Relaxed structures: Fm-3m TiN(100) on I4/mmm La2O2Te(103)

12 cells of TiN(100) on 3 of La2O2Te(103), with [051] along [3-3-1]; the film is strained by +3.1% and +0.1% in the plane and −0.4% along its normal. The learned potential PET-MAD placed the film on the substrate, for up to three pairs of terminations. DFT then relaxed up to 6 Å on each side of the interface, with the rest of the substrate held and the rest of the film rigid, and the same atoms of each slab alone.

The interface (42 La, 72 N, 42 O, 21 Te and 72 Ti atoms), relaxed in r2SCAN+rVV10:
249
Lattice="-6.1695 -8.9872 0 6.1695 -8.9872 0 0 0 46.08" pbc="T T F"
O -2.055 -13.928 7.043
O 2.058 -13.928 7.043
O 0.001 -4.941 7.043
La -0.006 -13.069 7.743
Te -2.063 -10.045 7.71
Te 2.049 -10.045 7.71
La -4.116 -7.216 7.714
La -0.003 -7.216 7.714
La 4.11 -7.216 7.714
La -2.062 -4.082 7.743
La 2.051 -4.082 7.743
Te -0.007 -1.058 7.71
O -0.001 -15.304 8.458
O -2.057 -6.317 8.458
O 2.056 -6.317 8.458
O -4.112 -7.657 9.972
O 0.001 -7.657 9.972
O 4.114 -7.657 9.972
La -4.115 -9.977 10.578
La -0.002 -9.977 10.578
La 4.111 -9.977 10.578
Te -2.056 -12.877 10.653
Te 2.057 -12.877 10.653
Te 0 -3.889 10.653
La -0.001 -15.802 10.809
La -2.058 -6.815 10.809
La 2.055 -6.815 10.809
O -2.057 -9.073 11.435
O 2.056 -9.073 11.435
O 0 -0.086 11.435
O -4.113 -10.468 12.914
O 0 -10.468 12.914
O 4.113 -10.468 12.914
La 0 -12.749 13.589
La -2.057 -3.762 13.589
La 2.057 -3.762 13.589
La -2.056 -9.599 13.734
La 2.056 -9.599 13.734
Te -4.113 -6.681 13.662
Te 0 -6.681 13.662
Te 4.113 -6.681 13.662
La 0 -0.612 13.734
O -2.057 -11.88 14.409
O 2.057 -11.88 14.409
O 0 -2.893 14.409
O 0 -13.292 15.905
O -2.057 -4.305 15.905
O 2.057 -4.305 15.905
La 0 -15.573 16.579
La -2.057 -6.586 16.579
La 2.057 -6.586 16.579
La -2.057 -12.423 16.725
La 2.057 -12.423 16.725
Te -4.113 -9.504 16.652
Te 0 -9.504 16.652
Te 4.113 -9.504 16.652
La 0 -3.435 16.725
O -2.056 -14.704 17.4
O 2.057 -14.704 17.4
O 0 -5.716 17.4
O 0 -16.115 18.895
O -2.056 -7.128 18.895
O 2.056 -7.128 18.895
Te 0 -12.328 19.643
La -2.057 -9.409 19.57
La 2.057 -9.409 19.57
Te -2.056 -3.34 19.643
Te 2.057 -3.34 19.643
La 0 -0.422 19.57
La -4.113 -6.259 19.716
La 0 -6.259 19.716
La 4.113 -6.259 19.716
O -4.113 -8.54 20.391
O 0 -8.54 20.391
O 4.113 -8.54 20.391
O -2.055 -9.963 21.875
O 2.057 -9.992 21.868
O -0.002 -0.976 21.875
La -2.059 -12.251 22.528
La 2.057 -12.272 22.539
La 0.004 -3.264 22.528
Te 2.057 -6.18 22.642
Te 0.014 -15.152 22.683
La -4.113 -9.064 22.704
La 0.005 -9.105 22.711
La 4.109 -9.105 22.711
Te -2.07 -6.165 22.683
O -4.113 -11.351 23.344
O 0.017 -11.42 23.359
O 4.097 -11.42 23.36
O -2.106 -12.781 24.832
O 0.05 -3.794 24.833
O 2.057 -12.927 24.955
La -4.112 -11.857 25.621
Te 2.057 -9.079 25.55
Te -1.963 -8.967 25.565
Te 6.078 -8.967 25.565
La 0.092 -6.126 25.59
La 4.023 -6.126 25.589
La -0.03 -11.979 25.658
La -4.11 -6.116 25.661
La -2.025 -2.991 25.658
O -0.232 -14.201 26.368
O -1.825 -5.215 26.367
O 2.057 -5.115 26.385
N -2.579 -12.469 28.413
N 0.437 -6.544 28.355
N 3.676 -6.543 28.355
Ti 2.059 -5.002 28.418
N 0.523 -3.481 28.413
Ti -0.865 -14.035 28.496
N 0.533 -12.464 28.469
N 3.581 -12.464 28.469
N 0.476 -9.534 28.549
N 3.637 -9.533 28.549
Ti 2.056 -8.109 28.526
N -2.65 -6.552 28.549
Ti -1.191 -5.048 28.496
N 0.594 -15.539 28.55
N -5.611 -9.538 28.637
N -2.614 -9.538 28.637
Ti -1.102 -8.071 28.604
Ti 5.215 -8.07 28.605
Ti 2.056 -13.982 28.73
Ti -1.079 -10.97 28.699
Ti 2.057 -10.994 28.665
Ti -4.113 -8.051 28.728
Ti -0.976 -1.983 28.699
Ti -4.113 -10.972 28.755
Ti 0.512 -6.508 30.536
Ti 3.602 -6.508 30.537
N 2.057 -5.046 30.533
N -1.024 -14.022 30.572
Ti -2.561 -12.584 30.603
Ti 0.485 -12.505 30.637
Ti 3.629 -12.505 30.636
N -1.033 -11.025 30.643
N 2.057 -11.009 30.623
Ti 0.516 -9.485 30.64
Ti 3.598 -9.486 30.64
N -1.024 -8.013 30.607
N 2.057 -8.005 30.557
N 5.138 -8.013 30.608
N -1.032 -5.035 30.572
Ti 0.506 -3.597 30.603
N -1.023 -2.038 30.643
Ti 0.485 -15.501 30.658
N 2.057 -14.002 30.651
N -4.113 -11.041 30.667
Ti -5.678 -9.522 30.707
Ti -2.547 -9.522 30.707
N -4.113 -8.021 30.669
Ti -2.541 -6.514 30.658
N 0.513 -15.512 32.746
Ti -1.038 -14.019 32.683
Ti 2.057 -14.01 32.706
N -2.57 -12.529 32.72
N 0.512 -12.519 32.739
N 3.602 -12.519 32.739
Ti -4.113 -11.037 32.717
Ti -1.028 -11.027 32.704
Ti 2.057 -11.015 32.7
N 0.515 -9.519 32.739
N 3.599 -9.519 32.739
Ti -4.112 -8.03 32.728
Ti -1.02 -8.019 32.695
Ti 2.057 -8.015 32.669
Ti 5.134 -8.019 32.695
N -2.569 -6.525 32.746
N 0.516 -6.525 32.7
N 3.598 -6.525 32.7
Ti -1.017 -5.032 32.683
Ti 2.057 -5.037 32.668
N 0.514 -3.542 32.72
Ti -1.027 -2.04 32.704
N -5.656 -9.525 32.77
N -2.569 -9.525 32.77
Ti 0.513 -15.516 34.823
N -1.026 -14.019 34.797
N 2.059 -14.019 34.797
Ti -2.571 -12.52 34.823
Ti 0.513 -12.52 34.823
Ti 3.598 -12.52 34.823
N -4.111 -11.023 34.797
N -1.026 -11.023 34.797
N 2.059 -11.023 34.797
Ti -5.656 -9.524 34.823
Ti -2.572 -9.524 34.823
Ti 0.513 -9.524 34.823
Ti 3.598 -9.524 34.823
N -4.111 -8.027 34.797
N -1.026 -8.027 34.797
N 2.059 -8.027 34.797
N 5.144 -8.027 34.797
Ti -2.571 -6.529 34.823
Ti 0.513 -6.529 34.823
Ti 3.598 -6.529 34.823
N -1.026 -5.032 34.797
N 2.059 -5.032 34.797
Ti 0.513 -3.533 34.823
N -1.026 -2.036 34.797
N 0.517 -15.517 36.914
Ti -1.028 -14.02 36.894
Ti 2.057 -14.02 36.894
N -2.568 -12.521 36.914
N 0.517 -12.521 36.914
N 3.602 -12.521 36.914
Ti -4.112 -11.024 36.894
Ti -1.028 -11.024 36.894
Ti 2.057 -11.024 36.894
N -5.653 -9.526 36.914
N -2.568 -9.526 36.914
N 0.517 -9.526 36.914
N 3.602 -9.526 36.914
Ti -4.112 -8.028 36.894
Ti -1.028 -8.028 36.894
Ti 2.057 -8.028 36.894
Ti 5.142 -8.028 36.894
N -2.568 -6.53 36.914
N 0.517 -6.53 36.914
N 3.602 -6.53 36.914
Ti -1.028 -5.032 36.894
Ti 2.057 -5.032 36.894
N 0.517 -3.534 36.914
Ti -1.027 -2.037 36.894
Ti 0.517 -15.518 38.879
Ti -2.568 -12.522 38.879
Ti 0.517 -12.522 38.879
Ti 3.602 -12.522 38.879
Ti -5.653 -9.527 38.879
Ti -2.568 -9.527 38.879
Ti 0.517 -9.527 38.879
Ti 3.602 -9.527 38.879
Ti -2.568 -6.531 38.879
Ti 0.517 -6.531 38.879
Ti 3.602 -6.531 38.879
Ti 0.517 -3.535 38.879
N -1.023 -14.018 39.044
N 2.061 -14.018 39.044
N -4.108 -11.023 39.044
N -1.023 -11.023 39.044
N 2.061 -11.023 39.044
N -4.108 -8.027 39.044
N -1.023 -8.027 39.044
N 2.061 -8.027 39.044
N 5.146 -8.027 39.044
N -1.023 -5.031 39.044
N 2.061 -5.031 39.044
N -1.023 -2.035 39.044

The strained slab of Fm-3m TiN(100) alone (72 N and 72 Ti atoms), relaxed in r2SCAN+rVV10:
144
Lattice="-6.1695 -8.9872 0 6.1695 -8.9872 0 0 0 24" pbc="T T F"
N 0.515 -15.542 6.73
N -2.569 -12.546 6.73
N 0.516 -12.546 6.73
N 3.6 -12.546 6.73
N -5.654 -9.55 6.73
N -2.569 -9.551 6.73
N 0.515 -9.55 6.73
N 3.6 -9.55 6.73
N -2.569 -6.554 6.73
N 0.515 -6.555 6.73
N 3.6 -6.555 6.73
N 0.516 -3.559 6.73
Ti -1.027 -14.044 6.889
Ti 2.058 -14.044 6.888
Ti -4.112 -11.049 6.888
Ti -1.027 -11.049 6.888
Ti 2.058 -11.048 6.888
Ti -4.112 -8.053 6.888
Ti -1.027 -8.053 6.889
Ti 2.058 -8.053 6.889
Ti 5.142 -8.053 6.888
Ti -1.027 -5.057 6.888
Ti 2.057 -5.057 6.889
Ti -1.027 -2.061 6.889
N -1.027 -14.044 8.849
N 2.058 -14.044 8.849
N -4.112 -11.048 8.849
N -1.027 -11.048 8.849
N 2.058 -11.048 8.849
N -4.112 -8.053 8.849
N -1.027 -8.053 8.849
N 2.058 -8.053 8.849
N 5.143 -8.053 8.849
N -1.027 -5.057 8.849
N 2.058 -5.057 8.849
N -1.027 -2.061 8.849
Ti 0.515 -15.542 8.884
Ti -2.569 -12.546 8.884
Ti 0.515 -12.546 8.884
Ti 3.6 -12.546 8.884
Ti -5.654 -9.55 8.885
Ti -2.569 -9.55 8.884
Ti 0.515 -9.55 8.884
Ti 3.6 -9.55 8.884
Ti -2.569 -6.555 8.884
Ti 0.515 -6.554 8.884
Ti 3.6 -6.554 8.885
Ti 0.515 -3.559 8.885
Ti -1.027 -14.044 10.933
Ti 2.058 -14.044 10.932
Ti -4.112 -11.048 10.932
Ti -1.027 -11.048 10.932
Ti 2.058 -11.048 10.932
Ti -4.112 -8.053 10.932
Ti -1.027 -8.052 10.933
Ti 2.058 -8.053 10.932
Ti 5.143 -8.052 10.932
Ti -1.027 -5.057 10.933
Ti 2.058 -5.057 10.933
Ti -1.027 -2.061 10.933
N 0.516 -15.542 10.981
N -2.569 -12.546 10.981
N 0.516 -12.546 10.981
N 3.601 -12.546 10.981
N -5.654 -9.55 10.981
N -2.569 -9.55 10.981
N 0.516 -9.55 10.981
N 3.601 -9.55 10.981
N -2.569 -6.555 10.981
N 0.516 -6.555 10.981
N 3.601 -6.554 10.981
N 0.516 -3.559 10.981
N -1.025 -14.044 13.038
N 2.06 -14.044 13.038
N -4.11 -11.048 13.038
N -1.025 -11.048 13.038
N 2.06 -11.048 13.038
N -4.11 -8.053 13.038
N -1.025 -8.053 13.038
N 2.06 -8.053 13.038
N 5.144 -8.053 13.038
N -1.025 -5.057 13.038
N 2.06 -5.057 13.038
N -1.025 -2.061 13.038
Ti 0.514 -15.541 13.064
Ti -2.571 -12.545 13.064
Ti 0.514 -12.545 13.064
Ti 3.599 -12.545 13.064
Ti -5.655 -9.55 13.064
Ti -2.571 -9.55 13.064
Ti 0.514 -9.55 13.064
Ti 3.599 -9.55 13.064
Ti -2.571 -6.554 13.064
Ti 0.514 -6.554 13.064
Ti 3.599 -6.554 13.064
Ti 0.514 -3.558 13.064
Ti -1.027 -14.045 15.135
Ti 2.058 -14.045 15.135
Ti -4.112 -11.049 15.135
Ti -1.027 -11.049 15.135
Ti 2.058 -11.049 15.135
Ti -4.112 -8.053 15.135
Ti -1.027 -8.053 15.135
Ti 2.058 -8.053 15.135
Ti 5.143 -8.053 15.135
Ti -1.027 -5.058 15.135
Ti 2.058 -5.058 15.135
Ti -1.027 -2.062 15.135
N 0.518 -15.542 15.155
N -2.567 -12.547 15.155
N 0.518 -12.547 15.155
N 3.602 -12.547 15.155
N -5.652 -9.551 15.155
N -2.567 -9.551 15.155
N 0.518 -9.551 15.155
N 3.602 -9.551 15.155
N -2.567 -6.555 15.155
N 0.518 -6.555 15.155
N 3.602 -6.555 15.155
N 0.518 -3.559 15.155
Ti 0.518 -15.543 17.12
Ti -2.567 -12.547 17.12
Ti 0.518 -12.547 17.12
Ti 3.602 -12.547 17.12
Ti -5.652 -9.552 17.12
Ti -2.567 -9.552 17.12
Ti 0.518 -9.552 17.12
Ti 3.602 -9.552 17.12
Ti -2.567 -6.556 17.12
Ti 0.518 -6.556 17.12
Ti 3.602 -6.556 17.12
Ti 0.518 -3.56 17.12
N -1.023 -14.043 17.286
N 2.062 -14.043 17.286
N -4.107 -11.048 17.286
N -1.023 -11.048 17.286
N 2.062 -11.048 17.286
N -4.107 -8.052 17.286
N -1.023 -8.052 17.286
N 2.062 -8.052 17.286
N 5.147 -8.052 17.286
N -1.023 -5.056 17.286
N 2.062 -5.056 17.286
N -1.023 -2.06 17.286
